Relaxed point defects in HfTi3O8 (C222)

Each is one defect in a periodic cell, named by the atoms that it adds and removes. Nearby atoms may have rearranged, and its site needn't be the most stable one. Unless it was free, the lattice is the bulk crystal's, which may come from another functional.

One Hf vacancy (Hf5O48Ti18, charge -3, atomic moments summing to 0.8 μB), loosely relaxed in r2SCAN:
71
Lattice="0 -9.8732 0 0 0 10.8312 -8.1133 -4.9366 5.4156" pbc="T T T"
O -0.005 -2.417 0.003
Ti -1.299 -7.536 1.296
O -1.406 -9.368 1.417
O -1.344 -5.376 1.441
Ti -2.663 -9.83 2.659
O -2.733 -7.791 2.733
O -0.004 -7.011 2.71
Ti -0.001 -4.937 2.659
O 0.001 -2.863 2.707
O -2.687 -2.07 2.695
O -1.386 -10.348 4.02
O -4.026 -9.379 4.039
Ti -4.043 -7.415 4.02
O -4.072 -5.403 4.003
O -1.301 -4.44 4.036
Ti -1.353 -2.466 4.012
O -8.112 -12.394 5.418
O -5.426 -11.981 5.408
Hf -5.435 -9.875 5.416
O -5.427 -7.765 5.425
O -2.724 -7.027 5.436
Hf -2.7 -4.937 5.416
O -2.718 -2.845 5.403
O -0.002 -2.088 5.42
Hf -0.001 -0.001 5.416
Ti -6.817 -7.274 6.716
Ti -4.047 -12.328 6.808
O -4.02 -10.366 6.786
O -1.395 -9.397 6.801
Ti -1.349 -7.407 6.818
O -6.713 -5.443 6.837
O -1.295 -5.433 6.789
O -4.078 -4.468 6.822
O -6.772 -9.434 6.855
O -5.43 -12.741 8.106
O -2.678 -7.806 8.146
O -5.378 -7.021 8.148
O -0.001 -7.011 8.127
Ti -5.451 -4.979 8.073
O -2.74 -2.083 8.106
Ti -2.663 -9.914 8.173
Ti -6.765 -12.342 9.423
O -1.398 -10.376 9.404
O -4.043 -9.406 9.417
Ti -4.068 -7.395 9.434
O -6.726 -4.46 9.438
O -1.344 -4.496 9.389
O -6.814 -10.368 9.451
O -4.091 -5.43 9.455
Ti -1.299 -2.336 9.525
O -8.111 -12.722 10.833
O -5.396 -11.967 10.818
Hf -5.414 -9.876 10.831
O -2.69 -7.044 10.842
Hf -2.678 -4.941 10.83
O -2.685 -2.828 10.825
O -5.39 -7.784 10.851
O -4.035 -10.343 12.236
O -6.817 -9.378 12.205
Ti -6.761 -7.404 12.231
O -6.721 -5.411 12.219
O -4.091 -4.444 12.203
Ti -4.072 -2.483 12.223
O -5.38 -12.73 13.518
O -8.11 -7.8 13.545
Ti -8.112 -9.874 13.587
O -5.434 -7.006 13.56
Ti -5.451 -4.893 13.589
O -6.768 -10.314 14.804
O -6.71 -4.433 14.828
Ti -6.817 -12.474 14.948

One Ti vacancy (Hf6O48Ti17, charge -4), loosely relaxed in r2SCAN:
71
Lattice="0 -9.8732 0 0 0 10.8312 -8.1133 -4.9366 5.4156" pbc="T T T"
O -1.404 -9.417 1.385
Ti -1.372 -7.401 1.377
O -1.382 -5.429 1.423
Ti -2.717 -9.873 2.708
O -2.696 -7.835 2.739
O -0.032 -6.97 2.736
Ti 0 -4.936 2.707
O -0.029 -2.897 2.682
O -2.703 -2.036 2.683
O -1.391 -10.324 4.017
O -4.049 -9.389 3.999
O -4.091 -5.401 4.02
O -1.375 -4.437 4.003
Ti -1.368 -2.468 4.038
Ti -4.071 -7.401 4.074
O -5.386 -11.955 5.37
O -5.432 -7.791 5.369
O -2.753 -6.999 5.449
O -2.648 -2.782 5.368
O -8.063 -12.743 5.452
Hf -5.41 -9.874 5.461
O -0.054 -7.721 5.464
Hf -8.072 -4.99 5.465
Hf -2.749 -4.877 5.467
O -3.939 -10.249 6.749
O -6.883 -9.495 6.747
O -1.333 -9.377 6.829
Ti -1.335 -7.407 6.794
O -6.751 -5.548 6.803
O -1.307 -5.39 6.806
O -4.065 -4.323 6.809
Ti -6.714 -7.34 6.885
Ti -4.103 -2.532 6.886
O -5.411 -12.202 8.122
Ti -2.707 -9.871 8.124
O -5.409 -7.543 8.122
O -0.002 -2.898 8.1
O -2.677 -2.035 8.101
O -2.674 -7.837 8.153
O -0.009 -6.973 8.156
Ti -6.712 -12.403 9.36
O -1.322 -10.367 9.408
Ti -4.109 -7.342 9.361
O -4.066 -5.55 9.443
O -1.308 -4.481 9.439
O -6.759 -4.321 9.438
O -6.88 -10.248 9.497
O -3.939 -9.497 9.499
Ti -1.334 -2.464 9.454
Hf -8.075 -14.755 10.785
Hf -5.411 -9.874 10.784
O -8.069 -7.001 10.803
Hf -2.744 -4.99 10.782
O -2.75 -2.869 10.803
O -0.059 -2.149 10.789
O -5.433 -11.957 10.879
O -5.385 -7.79 10.88
O -2.647 -7.085 10.875
Ti -4.07 -12.345 12.172
O -4.049 -10.356 12.248
O -6.776 -9.388 12.242
Ti -6.749 -7.401 12.173
O -6.72 -5.4 12.219
O -4.098 -4.47 12.217
O -5.407 -12.781 13.542
Ti -8.103 -9.872 13.539
O -5.412 -6.967 13.542
Ti -5.408 -4.934 13.539
O -6.765 -10.356 14.824
Ti -6.747 -12.344 14.907
O -6.726 -4.47 14.852

One Ti vacancy (Hf6O48Ti17, charge -3, atomic moments summing to 0.9 μB), loosely relaxed in r2SCAN:
71
Lattice="0 -9.8732 0 0 0 10.8312 -8.1133 -4.9366 5.4156" pbc="T T T"
O -1.398 -9.41 1.389
Ti -1.375 -7.399 1.378
O -1.371 -5.422 1.409
Ti -2.712 -9.873 2.708
O -2.695 -7.829 2.736
O -0.03 -6.966 2.73
Ti -0.002 -4.938 2.709
O -0.027 -2.9 2.687
O -2.704 -2.04 2.688
O -1.386 -10.333 4.013
O -4.041 -9.389 4.003
O -4.094 -5.4 4.025
O -1.37 -4.445 4.006
Ti -1.37 -2.47 4.035
Ti -4.07 -7.4 4.072
O -5.386 -11.956 5.372
Hf -5.411 -9.874 5.447
O -5.436 -7.79 5.373
O -2.657 -2.792 5.378
O -8.067 -12.742 5.452
O -0.044 -7.733 5.455
O -2.756 -7.002 5.454
Hf -8.083 -4.98 5.46
Hf -2.736 -4.892 5.457
O -3.96 -10.251 6.766
O -6.863 -9.49 6.765
O -1.344 -9.383 6.815
Ti -1.333 -7.407 6.789
O -6.734 -5.552 6.807
O -1.31 -5.395 6.806
O -4.07 -4.311 6.82
Ti -6.735 -7.35 6.863
Ti -4.081 -2.514 6.862
O -5.411 -12.226 8.12
Ti -2.704 -9.869 8.124
O -5.414 -7.524 8.128
O -0.009 -6.977 8.148
O 0 -2.892 8.107
O -2.674 -2.03 8.102
O -2.668 -7.842 8.155
Ti -6.731 -12.388 9.381
O -1.331 -10.359 9.416
Ti -4.089 -7.357 9.382
O -4.065 -5.557 9.42
O -1.312 -4.475 9.436
O -6.746 -4.316 9.426
O -6.862 -10.256 9.484
O -3.963 -9.491 9.481
Ti -1.33 -2.463 9.451
Hf -8.081 -14.769 10.79
Hf -5.411 -9.872 10.802
O -8.074 -7.003 10.805
Hf -2.739 -4.978 10.79
O -2.749 -2.87 10.8
O -0.06 -2.14 10.806
O -5.434 -11.956 10.875
O -5.384 -7.788 10.877
O -2.66 -7.076 10.87
Ti -4.074 -12.346 12.177
O -4.042 -10.356 12.244
O -6.783 -9.387 12.242
Ti -6.746 -7.4 12.179
O -6.721 -5.401 12.218
O -4.102 -4.47 12.214
O -5.407 -12.779 13.542
Ti -8.108 -9.874 13.539
O -5.412 -6.969 13.544
Ti -5.409 -4.935 13.54
O -6.772 -10.356 14.827
Ti -6.748 -12.345 14.901
O -6.728 -4.47 14.854

One interstitial Hf atom (Hf7O48Ti18, charge +4), loosely relaxed in r2SCAN:
73
Lattice="0 -9.8732 0 0 0 10.8312 -8.1133 -4.9366 5.4156" pbc="T T T"
Ti -1.24 -7.419 1.341
O -1.339 -9.411 1.406
O -1.296 -5.437 1.372
O -2.676 -7.821 2.614
Ti -2.697 -9.892 2.664
O -0.093 -2.819 2.71
O -2.74 -2.057 2.744
Ti -4.009 -7.411 3.764
O -4.013 -5.439 3.939
O -1.419 -10.345 4.045
O -4.046 -9.358 3.96
O -1.216 -4.432 3.987
Ti -1.388 -2.4 4.039
Hf -5.45 -9.862 5.337
Hf -2.585 -4.879 5.279
O -8.07 -12.731 5.415
O -5.394 -11.934 5.412
O -2.668 -7.045 5.364
Hf -8.074 -4.94 5.409
O -0.044 -2.089 5.443
O -5.33 -7.746 5.483
O -2.75 -2.877 5.467
Hf -0.031 -0.018 5.459
Ti -4.043 -12.195 6.765
O -4.035 -10.304 6.794
O -6.833 -9.366 6.772
Ti -7.033 -7.436 6.821
Ti -1.104 -7.389 6.791
Hf -4.086 -6.956 6.794
O -6.727 -5.477 6.844
O -1.296 -5.454 6.775
O -4.068 -4.957 6.78
O -1.378 -9.34 6.86
O -5.335 -12.861 8.062
O -8.076 -11.934 8.119
Ti -8.096 -9.946 8.091
O -2.794 -7.752 8.051
Ti -0.021 -4.913 8.127
O -2.733 -2.003 8.137
Ti -2.67 -9.883 8.19
O -5.489 -7.094 8.198
Ti -5.516 -4.878 8.231
O -0.019 -2.894 8.151
O -6.714 -10.377 9.368
O -1.361 -10.342 9.431
O -1.396 -4.449 9.372
Ti -6.699 -12.315 9.457
O -3.986 -9.366 9.482
O -4.155 -5.47 9.474
O -6.788 -4.444 9.456
Ti -1.415 -2.48 9.455
Ti -4.09 -7.43 9.735
O -8.045 -12.693 10.831
O -5.388 -11.989 10.801
O -2.663 -7.045 10.833
Hf -2.704 -4.936 10.833
O -2.688 -2.845 10.847
O -0.024 -2.111 10.802
Hf -5.426 -9.905 10.861
O -5.419 -7.799 10.924
O -4.01 -10.372 12.213
O -6.85 -9.402 12.202
Ti -6.863 -7.415 12.24
O -6.743 -5.427 12.244
O -4.1 -4.453 12.21
Ti -4.046 -2.483 12.214
O -5.409 -12.753 13.523
O -5.451 -7.007 13.536
Ti -5.404 -4.93 13.52
O -8.097 -11.956 13.584
O -6.819 -10.35 14.826
Ti -6.695 -12.366 14.863
O -6.662 -4.456 14.879

O in place of one Hf atom (Hf5O49Ti18, charge +2), loosely relaxed in r2SCAN:
72
Lattice="0 -9.8732 0 0 0 10.8312 -8.1133 -4.9366 5.4156" pbc="T T T"
O -1.229 -5.437 1.307
Ti -1.424 -7.381 1.394
O -1.097 -9.326 1.668
O -2.686 -7.938 2.633
O -0.039 -2.777 2.687
O -2.734 -2.082 2.724
Ti -2.793 -9.976 2.79
O -0.058 -6.922 2.782
Ti -0.003 -4.972 2.756
O -4.091 -9.453 3.981
O -4.042 -5.464 3.957
O -1.351 -4.456 3.973
O -1.464 -10.388 4.106
Ti -4.06 -7.416 4.065
Ti -1.381 -2.474 4.077
O -5.421 -12.009 5.379
Hf -5.468 -9.927 5.415
Hf -0.009 -9.869 5.423
O -5.425 -7.771 5.363
O -2.705 -7.075 5.374
Hf -2.709 -4.976 5.424
O -2.697 -2.87 5.428
O -0.013 -2.144 5.423
O -7.918 -13.063 5.733
O -8.059 -14.514 6.033
O -6.974 -5.17 6.614
Ti -6.867 -7.467 6.74
Ti -4.08 -12.336 6.78
O -4.036 -10.387 6.768
O -1.372 -9.398 6.839
Ti -1.33 -7.421 6.822
O -1.267 -5.463 6.757
O -4.161 -4.475 6.759
O -6.74 -9.365 6.902
O -5.507 -6.78 8.007
O -5.402 -12.702 8.148
Ti -2.7 -9.879 8.132
O -2.779 -7.77 8.058
O -2.701 -2.1 8.07
O -0.063 -7.044 8.217
Ti 0.001 -4.99 8.17
Ti -5.359 -4.856 8.198
O -4.11 -9.331 9.345
O -6.822 -4.429 9.346
O -1.37 -4.428 9.29
Ti -4.084 -7.382 9.369
O -4.11 -5.349 9.449
Ti -1.312 -2.274 9.441
Ti -6.795 -12.32 9.474
O -6.817 -10.326 9.484
O -1.5 -10.325 9.452
O -5.384 -11.954 10.814
Hf -5.391 -9.845 10.845
O -5.412 -7.745 10.781
O -2.652 -7.033 10.755
Hf -2.621 -4.912 10.775
O -2.642 -2.788 10.816
O -8.071 -12.729 10.876
O -3.904 -10.337 12.135
O -6.648 -5.432 12.119
Ti -4.025 -2.486 12.129
Ti -6.73 -7.411 12.193
O -4.02 -4.423 12.184
O -6.75 -9.377 12.286
O -5.388 -12.705 13.484
O -5.383 -7.028 13.509
Ti -5.404 -4.963 13.504
O -8.074 -7.681 13.555
O -6.687 -4.5 14.719
Ti -6.679 -12.533 14.781
O -6.897 -10.401 14.929
O -8.101 -7.356 16.227

O in place of one Hf atom (Hf5O49Ti18, charge +4), loosely relaxed in r2SCAN:
72
Lattice="0 -9.8732 0 0 0 10.8312 -8.1133 -4.9366 5.4156" pbc="T T T"
O -0.148 -0.208 0.794
O -1.279 -9.531 1.16
Ti -1.31 -7.241 1.321
O -1.346 -5.363 1.46
O -2.648 -7.976 2.62
O -0.008 -2.901 2.721
Ti -2.77 -9.929 2.817
O -2.751 -2.108 2.772
O -4.008 -5.474 3.915
O -1.319 -10.368 3.952
O -4.015 -9.459 4.043
Ti -4.011 -7.415 3.977
O -1.308 -4.472 4.07
Ti -1.363 -2.477 4.069
O -5.476 -12.035 5.425
Hf -5.452 -9.952 5.383
O -5.402 -7.787 5.381
O -8.039 -7.286 5.397
O -2.71 -7.072 5.383
Hf -2.75 -4.964 5.442
O -2.709 -2.848 5.434
O -0.027 -2.104 5.441
O -1.436 -9.384 6.749
Ti -6.77 -7.543 6.742
O -4.27 -4.491 6.701
Ti -4.078 -12.331 6.786
O -4.048 -10.402 6.79
O -6.779 -9.422 6.831
Ti -1.355 -7.402 6.778
O -1.352 -5.436 6.832
O -7.508 -5.481 7.219
O -5.466 -6.806 8.033
O -8.108 -11.953 8.13
Ti -2.686 -9.856 8.112
O -2.718 -7.771 8.105
O -2.694 -2.169 8.087
O -5.371 -12.7 8.166
Ti -8.112 -9.861 8.222
O -0.033 -7.078 8.152
Ti -5.287 -4.885 8.239
O -6.776 -10.337 9.443
O -1.434 -10.339 9.355
O -4.072 -9.33 9.368
Ti -4.054 -7.393 9.43
O -4.007 -5.33 9.406
O -1.259 -4.45 9.436
Ti -1.32 -2.298 9.446
Ti -6.736 -12.322 9.484
O -6.696 -4.431 9.451
Hf -8.107 -14.803 10.839
O -8.091 -12.683 10.843
O -5.397 -7.722 10.801
O -2.72 -6.996 10.799
Hf -2.645 -4.836 10.835
O -2.646 -2.751 10.843
O -5.401 -11.953 10.851
Hf -5.371 -9.844 10.853
O -0.042 -7.428 10.854
O -3.919 -10.33 12.182
O -6.803 -9.364 12.197
Ti -6.758 -7.398 12.196
O -6.721 -5.413 12.225
O -4.086 -4.417 12.198
Ti -4.07 -2.485 12.23
O -5.449 -12.71 13.506
O -8.099 -7.749 13.541
O -5.4 -7.06 13.531
Ti -8.106 -9.869 13.563
Ti -5.444 -4.931 13.561
O -6.772 -10.346 14.766
Ti -6.823 -12.524 14.904
O -6.634 -4.48 14.9

O in place of one Hf atom (Hf5O49Ti18, charge -2), loosely relaxed in r2SCAN:
72
Lattice="0 -9.8732 0 0 0 10.8312 -8.1133 -4.9366 5.4156" pbc="T T T"
O -0.063 -0.048 0.821
Ti -1.288 -7.313 1.255
O -1.356 -5.356 1.417
O -1.025 -9.264 1.659
O -2.702 -7.932 2.639
Ti -2.699 -9.904 2.741
Ti -0.006 -4.937 2.745
O -0.001 -2.941 2.742
O -2.685 -2.068 2.704
O -0.019 -6.926 2.753
O -4.006 -9.462 3.996
Ti -4.024 -7.435 3.988
O -4.052 -5.451 3.954
O -1.403 -10.389 4.07
O -1.335 -4.484 4.051
Ti -1.339 -2.499 4.051
O -5.433 -11.991 5.394
Hf -5.43 -9.921 5.386
Hf -0.008 -9.876 5.441
O -5.369 -7.826 5.396
O -0.008 -7.782 5.422
O -2.707 -7.053 5.368
Hf -2.746 -4.964 5.423
O -2.722 -2.88 5.421
O -0.002 -2.097 5.416
Ti -6.843 -7.494 6.663
O -4.219 -4.488 6.745
Ti -4.062 -12.327 6.8
O -4.022 -10.38 6.77
O -6.77 -9.458 6.838
O -1.398 -9.391 6.821
Ti -1.355 -7.395 6.835
O -1.339 -5.428 6.796
O -7.096 -5.544 7.031
O -5.45 -12.747 8.117
O -2.727 -7.777 8.107
O -0.002 -7.007 8.102
O -5.429 -6.876 8.053
O -0.017 -2.878 8.091
O -2.748 -2.091 8.097
Ti -2.677 -9.921 8.159
Ti -5.436 -4.907 8.157
Ti -0.005 -4.936 8.152
O -1.442 -10.381 9.427
O -4.076 -9.355 9.364
Ti -4.106 -7.369 9.396
O -4.129 -5.342 9.415
O -1.351 -4.492 9.373
Ti -6.794 -12.313 9.471
O -6.794 -10.326 9.47
O -6.74 -4.429 9.472
Ti -1.299 -2.341 9.514
O -5.404 -11.934 10.833
Hf -5.377 -9.851 10.837
O -5.417 -7.761 10.785
O -0.047 -7.44 10.814
O -2.75 -6.986 10.806
Hf -2.7 -4.889 10.801
O -2.69 -2.822 10.809
O -3.902 -10.325 12.155
O -6.776 -9.385 12.216
Ti -6.769 -7.416 12.243
O -6.735 -5.419 12.237
O -4.105 -4.435 12.189
Ti -4.069 -2.494 12.218
O -5.382 -12.722 13.512
O -5.405 -7.028 13.524
Ti -5.454 -4.899 13.577
O -6.782 -10.328 14.794
O -6.683 -4.438 14.849
Ti -6.83 -12.48 14.937
O -8.067 -7.4 16.207

O in place of one Hf atom (Hf5O49Ti18, charge -4), loosely relaxed in r2SCAN:
72
Lattice="0 -9.8732 0 0 0 10.8312 -8.1133 -4.9366 5.4156" pbc="T T T"
O -1.268 -9.234 1.299
Ti -1.254 -7.314 1.267
O -1.352 -10.64 1.368
O -1.332 -5.346 1.408
Ti -2.601 -9.828 2.601
O -2.695 -7.822 2.691
O -0.007 -6.937 2.745
O -2.805 -2.189 2.82
O -1.405 -10.346 4.033
O -4.001 -9.398 4.003
Ti -4.019 -7.444 4.001
O -4.062 -5.409 3.987
O -1.294 -4.448 4.035
Ti -1.363 -2.475 4.012
O -8.089 -12.313 5.42
O -5.366 -11.969 5.359
Hf -5.397 -9.874 5.389
O -5.345 -7.786 5.437
O -2.684 -7.028 5.397
Hf -2.698 -4.945 5.405
O -2.655 -2.86 5.463
Ti -6.815 -7.291 6.669
Ti -4.029 -12.323 6.812
O -4.001 -10.359 6.784
O -6.743 -9.438 6.842
O -1.388 -9.389 6.788
Ti -1.334 -7.401 6.823
O -6.68 -5.455 6.781
O -1.298 -5.43 6.781
O -4.078 -4.467 6.807
Ti -5.464 -4.975 8.043
O -5.441 -12.742 8.083
Ti -8.066 -9.83 8.095
O -8.108 -7.819 8.113
O -2.684 -7.8 8.126
O -0.002 -6.988 8.12
O -0.03 -2.873 8.07
O -2.759 -2.069 8.133
Ti -2.648 -9.911 8.168
O -5.387 -7.01 8.151
Ti -6.75 -12.326 9.431
O -1.35 -10.373 9.364
O -6.779 -10.328 9.445
O -4.005 -9.394 9.434
Ti -4.069 -7.377 9.429
O -4.109 -5.399 9.43
O -6.746 -4.451 9.403
O -1.352 -4.482 9.375
Ti -1.27 -2.332 9.551
O -8.087 -12.722 10.835
O -5.392 -11.952 10.795
Hf -5.386 -9.867 10.838
O -5.383 -7.782 10.843
O -8.087 -7.015 10.803
O -2.712 -6.98 10.831
Hf -8.111 -4.936 10.818
Hf -2.716 -4.897 10.796
O -2.695 -2.824 10.83
O -6.807 -9.382 12.196
Ti -6.775 -7.406 12.233
O -6.736 -5.41 12.227
O -4.103 -4.453 12.209
O -4.033 -10.347 12.252
Ti -4.063 -2.493 12.258
O -5.452 -12.742 13.461
Ti -8.111 -9.868 13.576
O -5.431 -7.004 13.554
Ti -5.464 -4.903 13.595
O -6.758 -10.291 14.792
O -6.694 -4.421 14.861
Ti -6.8 -12.457 14.953
O -8.025 -7.413 16.16

O in place of one Hf atom (Hf5O49Ti18, charge +1, atomic moments summing to 0.8 μB), loosely relaxed in r2SCAN:
72
Lattice="0 -9.8732 0 0 0 10.8312 -8.1133 -4.9366 5.4156" pbc="T T T"
O -1.205 -5.434 1.298
Ti -1.413 -7.385 1.418
O -1.095 -9.323 1.671
O -2.681 -7.928 2.644
O -0.069 -2.807 2.64
O -2.752 -2.052 2.738
Ti -2.796 -9.981 2.786
O -0.062 -6.921 2.797
Ti -0.007 -4.97 2.763
O -4.108 -9.443 3.964
O -4.05 -5.454 3.973
O -1.341 -4.455 3.985
O -1.465 -10.378 4.106
Ti -4.092 -7.401 4.065
Ti -1.378 -2.467 4.101
O -5.475 -7.788 5.345
O -5.422 -12.004 5.356
Hf -5.475 -9.922 5.396
Hf -0.009 -9.876 5.424
O -2.725 -7.076 5.381
Hf -2.711 -4.978 5.423
O -2.712 -2.887 5.41
O -0.01 -2.117 5.41
O -7.91 -13.05 5.744
O -8.05 -14.507 6.042
O -6.969 -5.162 6.626
Ti -4.098 -12.328 6.749
O -4.033 -10.383 6.738
O -1.256 -5.461 6.741
O -1.385 -9.391 6.827
Ti -6.807 -7.499 6.827
Ti -1.34 -7.418 6.829
O -4.147 -4.476 6.774
O -6.698 -9.382 6.942
O -5.501 -6.769 8.017
O -5.42 -12.713 8.128
Ti -2.705 -9.891 8.129
O -2.773 -7.759 8.076
O -2.735 -2.073 8.057
O -0.056 -7.047 8.199
Ti -0.007 -4.966 8.163
Ti -5.349 -4.827 8.213
O -4.11 -9.337 9.336
O -1.416 -4.452 9.259
O -1.482 -10.356 9.417
Ti -4.065 -7.386 9.414
O -6.819 -4.428 9.359
Ti -1.366 -2.308 9.351
Ti -6.789 -12.32 9.492
O -6.821 -10.328 9.49
O -4.124 -5.35 9.475
O -5.367 -11.95 10.802
Hf -5.389 -9.847 10.84
O -5.407 -7.76 10.781
O -2.653 -7.028 10.773
Hf -2.614 -4.9 10.787
O -2.593 -2.808 10.839
O -8.074 -12.725 10.878
O -3.888 -10.326 12.114
O -6.663 -5.43 12.137
Ti -3.993 -2.481 12.121
Ti -6.741 -7.409 12.22
O -4.013 -4.418 12.191
O -6.746 -9.384 12.277
O -5.389 -12.697 13.462
O -5.354 -6.999 13.481
Ti -5.398 -4.961 13.499
O -8.049 -7.752 13.588
O -6.68 -4.49 14.716
Ti -6.676 -12.536 14.755
O -6.927 -10.4 14.936
O -8.102 -7.372 16.237

O in place of one Hf atom (Hf5O49Ti18, charge -1, atomic moments summing to 0.9 μB), loosely relaxed in r2SCAN:
72
Lattice="0 -9.8732 0 0 0 10.8312 -8.1133 -4.9366 5.4156" pbc="T T T"
O -0.037 -0.039 0.774
Ti -1.29 -7.275 1.253
O -1.34 -5.359 1.418
O -0.986 -9.349 1.55
O -2.665 -7.985 2.629
O -0.022 -6.943 2.744
O -2.704 -2.072 2.723
Ti -2.765 -9.914 2.787
Ti -0.007 -4.937 2.778
O -4.049 -5.464 3.95
O -1.393 -10.374 4.043
O -4.041 -9.478 4.004
Ti -4.03 -7.43 3.997
O -1.339 -4.48 4.046
Ti -1.344 -2.489 4.065
O -5.439 -12.006 5.404
Hf -5.451 -9.946 5.395
Hf -0.011 -9.878 5.444
O -5.369 -7.835 5.397
O -0.002 -7.786 5.424
O -8.078 -7.356 5.404
O -2.703 -7.057 5.358
Hf -2.748 -4.964 5.431
O -2.715 -2.879 5.425
O -0.012 -2.095 5.421
Ti -6.837 -7.54 6.668
O -4.224 -4.492 6.739
Ti -4.061 -12.329 6.798
O -4.03 -10.389 6.771
O -6.781 -9.455 6.837
O -1.403 -9.395 6.825
Ti -1.355 -7.401 6.837
O -1.341 -5.433 6.798
O -7.121 -5.453 6.922
O -5.464 -6.822 8.043
O -5.425 -12.74 8.142
O -2.746 -7.777 8.099
O -0.014 -7.015 8.11
O -0.002 -2.866 8.109
O -2.73 -2.089 8.096
Ti -2.68 -9.922 8.156
O -8.107 -7.862 8.155
Ti -5.369 -4.891 8.208
Ti -0.007 -4.936 8.153
O -1.459 -10.375 9.444
O -4.087 -9.349 9.357
Ti -4.1 -7.384 9.408
O -4.097 -5.333 9.427
O -1.338 -4.478 9.38
Ti -6.787 -12.32 9.482
O -6.795 -10.329 9.469
O -6.749 -4.436 9.452
Ti -1.307 -2.337 9.5
O -5.412 -11.935 10.841
Hf -5.378 -9.848 10.844
O -5.425 -7.755 10.776
O -0.047 -7.474 10.827
O -2.756 -6.982 10.807
Hf -2.675 -4.875 10.811
O -2.691 -2.812 10.819
O -3.905 -10.32 12.152
O -6.781 -9.379 12.218
Ti -6.772 -7.41 12.248
O -6.727 -5.416 12.237
O -4.094 -4.426 12.193
Ti -4.068 -2.487 12.217
O -5.398 -12.728 13.514
O -5.386 -7.033 13.516
Ti -5.452 -4.895 13.573
O -6.794 -10.337 14.798
Ti -6.826 -12.483 14.919
O -6.678 -4.444 14.858

O in place of one Hf atom (Hf5O49Ti18, charge -3, atomic moments summing to 0.8 μB), loosely relaxed in r2SCAN:
72
Lattice="0 -9.8732 0 0 0 10.8312 -8.1133 -4.9366 5.4156" pbc="T T T"
O -1.306 -10.642 1.265
O -1.334 -9.348 1.282
Ti -1.271 -7.172 1.285
O -1.316 -5.291 1.386
Ti -2.685 -9.837 2.689
O -2.661 -7.862 2.673
O -0.014 -2.864 2.671
O -0.026 -6.914 2.758
O -2.84 -2.199 2.862
O -1.355 -10.352 3.954
O -3.997 -9.403 3.996
Ti -4.025 -7.404 4.014
O -4.047 -5.412 3.975
O -1.29 -4.447 4.035
Ti -1.375 -2.493 4.027
O -5.374 -11.972 5.37
Hf -5.407 -9.879 5.393
O -5.321 -7.78 5.416
O -2.677 -7.024 5.386
Hf -2.691 -4.942 5.425
O -8.106 -12.373 5.471
O -2.64 -2.856 5.485
Ti -6.807 -7.3 6.655
Ti -4.035 -12.325 6.823
O -4.005 -10.367 6.781
O -6.728 -9.427 6.845
O -1.405 -9.397 6.769
Ti -1.325 -7.406 6.829
O -6.728 -5.457 6.803
O -1.281 -5.439 6.779
O -4.097 -4.472 6.797
Ti -5.474 -4.968 8.038
O -5.452 -12.74 8.083
Ti -8.037 -9.799 8.12
O -2.676 -7.8 8.131
O -5.381 -7.01 8.127
O -0.013 -7.007 8.145
O -0.028 -2.878 8.052
Ti -2.647 -9.919 8.167
O -2.761 -2.069 8.151
O -1.339 -10.378 9.365
O -6.764 -10.313 9.447
O -3.993 -9.387 9.431
Ti -4.076 -7.372 9.41
O -4.117 -5.393 9.418
O -1.36 -4.481 9.353
O -6.741 -4.439 9.407
Ti -6.746 -12.324 9.455
Ti -1.258 -2.346 9.524
O -8.08 -12.722 10.842
O -5.393 -11.949 10.805
Hf -5.368 -9.861 10.839
O -5.381 -7.778 10.833
O -8.088 -7.013 10.797
O -2.707 -6.96 10.844
Hf -8.109 -4.937 10.815
Hf -2.732 -4.865 10.763
O -2.67 -2.804 10.861
O -3.98 -10.359 12.228
O -6.777 -9.386 12.213
Ti -6.767 -7.41 12.216
O -6.743 -5.411 12.23
O -4.107 -4.45 12.204
Ti -4.073 -2.513 12.285
O -5.475 -12.751 13.479
Ti -8.104 -9.871 13.574
O -5.421 -7.001 13.55
Ti -5.479 -4.903 13.594
O -6.777 -10.3 14.813
O -6.7 -4.439 14.876
Ti -6.82 -12.472 14.976
O -8 -7.428 16.134

O in place of one Ti atom (Hf6O49Ti17, charge -2), loosely relaxed in r2SCAN:
72
Lattice="0 -9.8732 0 0 0 10.8312 -8.1133 -4.9366 5.4156" pbc="T T T"
O -0.01 -2.048 0.057
Ti -1.368 -7.405 1.395
O -1.364 -5.446 1.444
O -1.286 -9.432 1.467
Ti -2.684 -9.895 2.713
O -2.683 -7.859 2.737
O -0.049 -2.912 2.729
O -2.716 -2.067 2.744
O -0.001 -6.973 2.751
Ti -0.007 -4.989 2.757
O -4.033 -9.415 3.982
Ti -4.087 -7.428 4.049
O -4.087 -5.434 3.988
O -1.377 -4.494 4.036
O -1.424 -10.373 4.076
Ti -1.395 -2.492 4.091
O -5.388 -11.931 5.367
Hf -5.407 -9.88 5.394
O -5.426 -7.831 5.362
Hf -2.734 -4.956 5.413
Hf -8.088 -4.921 5.406
O 0.001 -2.081 5.426
O -8.054 -12.721 5.452
O -0.053 -7.713 5.479
O -2.761 -7.03 5.452
O -2.688 -2.896 5.481
O -6.413 -5.566 6.546
O -4.391 -4.322 6.586
O -3.948 -10.27 6.76
O -6.859 -9.485 6.765
Ti -1.333 -7.409 6.812
Ti -4.084 -12.213 6.918
O -1.34 -9.369 6.856
Ti -6.728 -7.543 6.912
O -1.41 -5.382 6.88
O -5.45 -4.902 7.39
O -5.358 -12.258 8.149
O -5.457 -7.474 8.141
Ti -0.015 -4.923 8.127
O -2.653 -2.031 8.147
Ti -2.696 -9.825 8.17
O -2.7 -7.841 8.168
O -0.02 -6.957 8.154
Ti -6.715 -12.425 9.413
O -1.33 -10.324 9.449
Ti -4.103 -7.322 9.408
O -4.001 -5.538 9.425
O -6.809 -4.337 9.433
O -6.853 -10.264 9.497
O -3.969 -9.485 9.488
O -1.268 -4.446 9.497
Ti -1.306 -2.458 9.507
Hf -8.094 -14.765 10.813
Hf -5.406 -9.874 10.818
Hf -2.718 -4.986 10.813
O -2.703 -2.86 10.843
O -5.426 -11.961 10.89
O -5.391 -7.787 10.886
O -2.651 -7.102 10.894
O -3.993 -10.358 12.229
O -6.817 -9.39 12.23
Ti -6.758 -7.406 12.188
O -6.715 -5.412 12.212
O -4.1 -4.467 12.211
Ti -4.059 -2.471 12.187
O -5.396 -12.766 13.54
O -5.418 -6.987 13.539
Ti -5.407 -4.938 13.523
O -8.102 -7.812 13.571
O -6.773 -10.338 14.808
O -6.737 -4.439 14.809
Ti -6.724 -12.321 14.882
